Relaxed surfaces of Th3Rh3Sb4 (I-43d)

Miller indices refer to the conventional cell with roughly a = 9.8 Å. A slab's termination, or an adsorbate's site, needn't be the most stable one. Unless it was free, the lattice is the bulk crystal's, which may come from another functional.

A (110) slab (12 Rh, 16 Sb and 12 Th atoms), relaxed in RPBE:
40
Lattice="8.5782 0 0 -2.8594 8.0876 0 0 0 29.6282" pbc="T T F"
Sb 5.222 3.603 7.996
Sb 0.956 1.289 8.751
Rh -0.853 3.311 8.902
Th 1.994 4.399 9
Rh 3.461 2.146 9.473
Th -2.166 6.17 9.762
Sb 1.009 7.445 9.926
Th 6.434 1.521 10.521
Rh 3.549 6.518 10.587
Sb 4.38 4.008 11.308
Sb -0.019 4.006 11.395
Rh -0.668 6.576 12.044
Th 2.188 1.53 12.173
Sb 5.313 7.441 12.551
Th 2.199 6.085 13.022
Rh -0.688 2.014 13.092
Sb 5.251 1.35 13.665
Rh 3.606 3.524 13.94
Th 6.453 4.55 13.955
Sb 0.991 3.397 14.841
Sb -0.438 7.441 14.787
Th 7.883 0.507 15.673
Rh 2.177 7.568 15.688
Sb 3.821 5.394 15.963
Rh -2.118 6.057 16.536
Th 3.629 2.041 16.607
Sb 6.743 3.397 17.077
Th 0.759 5.574 17.455
Rh 0.762 2.532 17.584
Sb -1.449 8.05 18.233
Sb 2.95 8.051 18.32
Rh 4.979 2.474 19.041
Th 5.004 5.565 19.107
Sb 2.439 3.401 19.703
Th -0.736 2.126 19.866
Rh 2.031 6.19 20.155
Th 3.424 0.355 20.628
Rh -2.283 7.355 20.727
Sb -0.473 5.333 20.877
Sb 3.792 7.647 21.632

A (110) slab with C added as an adsorbate (1 C, 12 Rh, 16 Sb and 12 Th atoms), relaxed in RPBE with the first 31 atoms held:
41
Lattice="8.5782 0 0 -2.8594 8.0876 0 0 0 29.6282" pbc="T T F"
Sb 5.222 3.603 6.746
Sb 0.956 1.289 7.501
Rh -0.853 3.311 7.652
Th 1.994 4.399 7.75
Rh 3.461 2.146 8.223
Th -2.166 6.17 8.512
Sb 1.009 7.445 8.676
Th 6.434 1.521 9.271
Rh 3.549 6.518 9.337
Sb -0.019 4.006 10.145
Sb 4.38 4.008 10.058
Rh -0.668 6.576 10.794
Th 2.188 1.53 10.923
Sb 5.313 7.441 11.301
Rh -0.688 2.014 11.842
Th 2.199 6.085 11.772
Sb 5.251 1.35 12.415
Rh 3.606 3.524 12.69
Th 6.453 4.55 12.705
Sb -0.438 7.441 13.537
Sb 0.991 3.397 13.591
Th 7.883 0.507 14.423
Rh 2.177 7.568 14.438
Sb 3.821 5.394 14.713
Rh -2.118 6.057 15.286
Th 3.629 2.041 15.357
Sb 6.743 3.397 15.827
Th 0.759 5.574 16.205
Rh 0.762 2.532 16.334
Sb -1.449 8.05 16.983
Sb 2.95 8.051 17.07
Th 5.085 5.534 17.876
Rh 5.073 2.521 17.968
Sb 2.492 3.413 18.341
Th -0.623 2.141 18.744
Rh 2.123 6.105 18.841
Th 3.476 0.417 19.475
C 5.748 1.376 19.537
Rh -2.246 7.359 19.495
Sb -0.407 5.356 19.609
Sb 3.759 7.634 20.39
